Relaxed structures from a DFT study of these cases:
- the reaction Al* + F* + HCOOH(g) → Al(HCOO)* + HF(g) at a top Al atom (originally bonded to 3 O and 3 F) on fluorinated α-Al2O3(0001), with 15.3 F per nm²
- the reaction Al(HCOO)* + 2 F* → Al vacancy + AlF2(HCOO)(g) at a top Al atom (originally bonded to 3 O and 3 F) on fluorinated α-Al2O3(0001), with 15.3 F per nm²
- the reaction Al* + 3 F* → Al vacancy + AlF3(g) at a top Al atom (originally bonded to 3 O and 3 F) on fluorinated α-Al2O3(0001), with 15.3 F per nm²
- the reaction Al* + 3 F* + HCOOH(g) → Al vacancy + AlF2(HCOO)(g) + HF(g) at a top Al atom (originally bonded to 3 O and 3 F) on fluorinated α-Al2O3(0001), with 15.3 F per nm²
- a top Al atom (originally bonded to 3 O and 3 F) carrying 1 HCOO (the surface has 1 F fewer) on fluorinated α-Al2O3(0001), with 15.3 F per nm²

They can include metastable forms and reference structures, such as a clean host or a free molecule. Learned potentials proposed many of the starting structures, and made any amorphous part.

A slab (42 Al, 1 C, 41 F, 1 H and 44 O atoms), relaxed in r2SCAN+rVV10 with the first 28 atoms held:
129
Lattice="12.5758 0 0 -6.2879 10.891 0 0 0 25" pbc="T T F"
F 10.91 0.639 6
F 1.387 1.123 6.001
F 3.873 1.349 6.001
F 6.419 2.195 6.001
F 9.472 2.679 6
F -0.618 2.905 6
F 1.928 3.751 6
F 4.981 4.235 6
F 7.466 4.461 6
F -2.563 5.307 6
F 0.489 5.791 6
F 2.975 6.017 6
F 5.521 6.863 6
F -4.002 7.347 6
F -1.516 7.573 6
F 1.03 8.419 6.001
F 4.082 8.903 6
F 6.568 9.129 6
F -3.462 9.975 6
F -0.409 10.459 6
F 2.077 10.684 6
Al 5.391 1.038 6.824
Al 0.899 2.593 6.824
Al 8.984 4.149 6.824
Al 4.492 5.705 6.824
Al 0.001 7.261 6.824
Al -4.491 8.817 6.824
Al 3.594 10.373 6.824
Al 2.695 0.518 7.154
Al 10.781 2.074 7.153
Al 6.289 3.63 7.152
Al 1.798 5.185 7.151
Al -2.694 6.743 7.152
Al 5.391 8.299 7.153
Al 0.899 9.854 7.152
O 4.28 0.076 8.066
O 6.78 0.555 8.066
O 9.606 0.923 8.066
O -0.212 1.632 8.067
O 2.288 2.112 8.064
O 5.116 2.479 8.065
O 7.873 3.188 8.066
O 10.37 3.669 8.064
O 0.623 4.036 8.063
O 3.383 4.743 8.064
O 5.88 5.224 8.066
O 8.705 5.593 8.065
O -1.11 6.3 8.064
O 1.388 6.78 8.063
O 4.216 7.147 8.064
O 6.973 7.858 8.069
O -3.104 8.335 8.066
O -0.277 8.703 8.065
O 2.484 9.411 8.065
O 4.982 9.891 8.071
O -4.771 10.258 8.071
Al 0 0.003 8.894
Al 8.088 1.555 8.881
Al 3.595 3.11 8.88
Al -0.898 4.668 8.879
Al 7.186 6.226 8.88
Al 2.696 7.778 8.872
Al -1.798 9.334 8.881
Al 5.394 1.035 9.424
Al 0.899 2.595 9.423
Al 8.984 4.15 9.423
Al 4.493 5.703 9.424
Al -0.001 7.261 9.423
Al -4.497 8.821 9.433
Al 3.6 10.37 9.428
O 8.367 0.109 10.244
O 11.191 0.483 10.247
O 1.118 0.963 10.239
O 3.874 1.67 10.237
O 6.701 2.034 10.243
O 9.197 2.516 10.238
O -0.624 3.234 10.229
O 2.207 3.593 10.239
O 4.708 4.072 10.241
O 7.464 4.777 10.241
O -2.288 5.155 10.237
O 0.213 5.63 10.238
O 2.965 6.33 10.231
O 5.799 6.704 10.243
O 8.295 7.186 10.245
O -1.52 7.893 10.24
O 1.306 8.262 10.239
O 3.806 8.732 10.243
O -3.181 9.818 10.241
O -0.68 10.296 10.241
O 6.559 9.451 10.266
Al 2.705 0.523 11.16
Al 10.783 2.084 11.154
Al 6.291 3.624 11.162
Al 1.793 5.18 11.158
Al -2.694 6.744 11.161
Al 5.386 8.292 11.171
Al 0.901 9.853 11.161
Al 0.014 0.027 11.503
Al 8.092 1.553 11.477
Al 3.596 3.115 11.475
Al -0.901 4.671 11.473
Al 7.19 6.212 11.474
Al 2.686 7.766 11.458
Al -1.793 9.336 11.476
F 7.07 0.395 12.315
F 9.611 1.242 12.309
F -0.458 1.534 12.275
F 2.572 1.961 12.308
F 5.11 2.796 12.309
F 7.603 3.02 12.311
F -1.942 3.525 12.298
F 0.613 4.351 12.305
F 3.107 4.583 12.307
F 6.16 5.059 12.311
F 8.705 5.907 12.309
F -1.381 6.141 12.307
F 1.658 6.62 12.304
F 4.194 7.412 12.298
F 6.696 7.663 12.329
F -2.824 8.183 12.31
F -0.276 9.02 12.309
F 2.218 9.232 12.315
F -4.746 10.587 12.31
F -2.266 10.809 12.305
O 5.249 9.739 12.398
C 5.073 9.737 13.757
H 4.475 8.88 14.085
O 5.524 10.582 14.459

A slab (42 Al, 1 C, 41 F, 1 H and 44 O atoms), relaxed in r2SCAN+rVV10 with the first 28 atoms held:
129
Lattice="12.5758 0 0 -6.2879 10.891 0 0 0 25" pbc="T T F"
F 10.91 0.639 6
F 1.387 1.123 6.001
F 3.873 1.349 6.001
F 6.419 2.195 6.001
F 9.472 2.679 6
F -0.618 2.905 6
F 1.928 3.751 6
F 4.981 4.235 6
F 7.466 4.461 6
F -2.563 5.307 6
F 0.489 5.791 6
F 2.975 6.017 6
F 5.521 6.863 6
F -4.002 7.347 6
F -1.516 7.573 6
F 1.03 8.419 6.001
F 4.082 8.903 6
F 6.568 9.129 6
F -3.462 9.975 6
F -0.409 10.459 6
F 2.077 10.684 6
Al 5.391 1.038 6.824
Al 0.899 2.593 6.824
Al 8.984 4.149 6.824
Al 4.492 5.705 6.824
Al 0.001 7.261 6.824
Al -4.491 8.817 6.824
Al 3.594 10.373 6.824
Al 2.696 0.518 7.153
Al 10.78 2.075 7.151
Al 6.289 3.631 7.152
Al 1.798 5.186 7.151
Al -2.695 6.744 7.152
Al 5.39 8.297 7.154
Al 0.9 9.853 7.153
O 4.28 0.075 8.066
O 6.78 0.555 8.066
O 9.606 0.923 8.065
O -0.211 1.633 8.065
O 2.288 2.112 8.064
O 5.116 2.478 8.065
O 7.874 3.188 8.065
O 10.371 3.669 8.064
O 0.622 4.035 8.064
O 3.384 4.741 8.063
O 5.881 5.224 8.065
O 8.705 5.592 8.065
O -1.11 6.301 8.064
O 1.388 6.78 8.063
O 4.216 7.147 8.065
O 6.973 7.859 8.069
O -3.104 8.336 8.066
O -0.277 8.703 8.065
O 2.485 9.41 8.067
O 4.982 9.891 8.069
O -4.77 10.258 8.071
Al -0.002 0.004 8.881
Al 8.088 1.554 8.881
Al 3.597 3.111 8.88
Al -0.898 4.67 8.879
Al 7.185 6.226 8.882
Al 2.696 7.776 8.881
Al -1.797 9.333 8.881
Al 5.394 1.035 9.423
Al 0.901 2.596 9.421
Al 8.983 4.15 9.422
Al 4.494 5.706 9.427
Al 0.001 7.262 9.423
Al -4.498 8.818 9.434
Al 3.597 10.366 9.429
O 8.366 0.11 10.243
O 11.191 0.487 10.24
O 1.117 0.962 10.236
O 3.874 1.67 10.238
O 6.7 2.034 10.242
O 9.198 2.515 10.24
O -0.622 3.228 10.234
O 2.206 3.593 10.239
O 4.708 4.072 10.241
O 7.466 4.776 10.242
O -2.286 5.151 10.238
O 0.212 5.628 10.237
O 2.962 6.33 10.226
O 5.805 6.702 10.24
O 8.299 7.184 10.243
O -1.519 7.893 10.24
O 1.306 8.26 10.24
O 3.807 8.737 10.249
O -3.185 9.818 10.244
O -0.682 10.295 10.241
O 6.556 9.448 10.269
Al 10.783 2.083 11.148
Al 2.706 0.525 11.159
Al 6.292 3.625 11.162
Al 1.795 5.184 11.157
Al -2.693 6.743 11.161
Al 5.383 8.286 11.195
Al 0.901 9.848 11.161
Al 0.013 0.015 11.473
Al 8.089 1.552 11.475
Al 3.597 3.118 11.475
Al -0.898 4.671 11.473
Al 7.19 6.213 11.476
Al 2.692 7.767 11.475
Al -1.794 9.336 11.477
F 7.066 0.395 12.313
F 9.612 1.242 12.311
F -0.463 1.506 12.295
F 2.572 1.963 12.308
F 5.111 2.793 12.308
F 7.605 3.017 12.311
F -1.932 3.516 12.303
F 0.615 4.349 12.305
F 3.106 4.584 12.306
F 6.163 5.058 12.31
F 8.707 5.903 12.307
F -1.382 6.138 12.307
F 1.653 6.619 12.301
F 4.208 7.378 12.266
F 6.706 7.668 12.327
F -2.822 8.181 12.311
F -0.279 9.02 12.309
F 2.215 9.24 12.308
F -4.757 10.601 12.316
F -2.272 10.809 12.308
O 5.259 9.76 12.414
C 4.932 9.885 13.745
H 5.243 10.866 14.13
O 4.381 9.046 14.376

A slab (42 Al, 1 C, 41 F, 1 H and 44 O atoms), relaxed in r2SCAN+rVV10 with the first 28 atoms held:
129
Lattice="12.5758 0 0 -6.2879 10.891 0 0 0 25" pbc="T T F"
F 10.91 0.639 6
F 1.387 1.123 6.001
F 3.873 1.349 6.001
F 6.419 2.195 6.001
F 9.472 2.679 6
F -0.618 2.905 6
F 1.928 3.751 6
F 4.981 4.235 6
F 7.466 4.461 6
F -2.563 5.307 6
F 0.489 5.791 6
F 2.975 6.017 6
F 5.521 6.863 6
F -4.002 7.347 6
F -1.516 7.573 6
F 1.03 8.419 6.001
F 4.082 8.903 6
F 6.568 9.129 6
F -3.462 9.975 6
F -0.409 10.459 6
F 2.077 10.684 6
Al 5.391 1.038 6.824
Al 0.899 2.593 6.824
Al 8.984 4.149 6.824
Al 4.492 5.705 6.824
Al 0.001 7.261 6.824
Al -4.491 8.817 6.824
Al 3.594 10.373 6.824
Al 2.695 0.518 7.154
Al 10.781 2.074 7.153
Al 6.289 3.631 7.152
Al 1.798 5.186 7.151
Al -2.694 6.743 7.153
Al 5.391 8.299 7.153
Al 0.899 9.854 7.152
O 4.28 0.076 8.065
O 6.78 0.556 8.066
O 9.606 0.923 8.066
O -0.211 1.632 8.067
O 2.288 2.112 8.064
O 5.115 2.48 8.065
O 7.873 3.188 8.065
O 10.37 3.669 8.064
O 0.623 4.037 8.063
O 3.383 4.743 8.064
O 5.88 5.224 8.066
O 8.705 5.593 8.065
O -1.11 6.3 8.065
O 1.388 6.78 8.063
O 4.216 7.147 8.064
O 6.973 7.858 8.069
O -3.105 8.335 8.066
O -0.277 8.703 8.065
O 2.484 9.411 8.065
O 4.982 9.891 8.07
O -4.771 10.258 8.071
Al -0.001 0.003 8.894
Al 8.087 1.556 8.88
Al 3.595 3.11 8.879
Al -0.897 4.668 8.879
Al 7.187 6.225 8.88
Al 2.696 7.778 8.872
Al -1.798 9.334 8.88
Al 5.394 1.036 9.424
Al 0.899 2.594 9.424
Al 8.985 4.15 9.424
Al 4.493 5.703 9.424
Al -0.002 7.261 9.423
Al -4.497 8.821 9.433
Al 3.599 10.37 9.428
O 8.367 0.109 10.244
O 11.192 0.483 10.247
O 1.119 0.963 10.239
O 3.875 1.67 10.238
O 6.701 2.034 10.243
O 9.198 2.516 10.239
O -0.624 3.234 10.229
O 2.207 3.593 10.239
O 4.708 4.072 10.241
O 7.464 4.777 10.241
O -2.288 5.156 10.238
O 0.213 5.631 10.238
O 2.965 6.33 10.232
O 5.799 6.704 10.243
O 8.295 7.186 10.245
O -1.52 7.893 10.241
O 1.306 8.262 10.239
O 3.806 8.733 10.242
O -3.181 9.818 10.241
O -0.68 10.296 10.241
O 6.559 9.451 10.265
Al 2.706 0.523 11.161
Al 10.784 2.084 11.155
Al 6.291 3.625 11.162
Al 1.793 5.18 11.158
Al -2.695 6.745 11.162
Al 5.386 8.293 11.171
Al 0.901 9.853 11.161
Al 0.015 0.027 11.503
Al 8.093 1.554 11.477
Al 3.597 3.114 11.475
Al -0.901 4.672 11.473
Al 7.19 6.213 11.474
Al 2.686 7.766 11.458
Al -1.792 9.336 11.476
F 7.07 0.395 12.315
F 9.611 1.242 12.31
F -0.458 1.534 12.276
F 2.572 1.961 12.308
F 5.111 2.796 12.309
F 7.603 3.02 12.31
F -1.941 3.525 12.298
F 0.614 4.352 12.305
F 3.107 4.583 12.307
F 6.16 5.06 12.311
F 8.705 5.907 12.309
F -1.381 6.142 12.307
F 1.658 6.62 12.304
F 4.194 7.413 12.298
F 6.695 7.664 12.329
F -2.824 8.183 12.31
F -0.275 9.02 12.309
F 2.219 9.232 12.315
F -4.745 10.587 12.31
F -2.265 10.809 12.305
O 5.249 9.74 12.397
C 5.072 9.738 13.757
H 4.467 8.886 14.084
O 5.529 10.58 14.459

A molecule (1 Al, 1 C, 2 F, 1 H and 2 O atoms), relaxed in r2SCAN+rVV10:
7
pbc="F F F"
Al 0.482 0.865 -0.032
F 0.616 1.764 1.327
F 1.132 1.375 -1.442
O 0.664 -0.984 0.262
C -0.585 -1.05 0.038
O -1.193 0.033 -0.227
H -1.115 -2.003 0.073
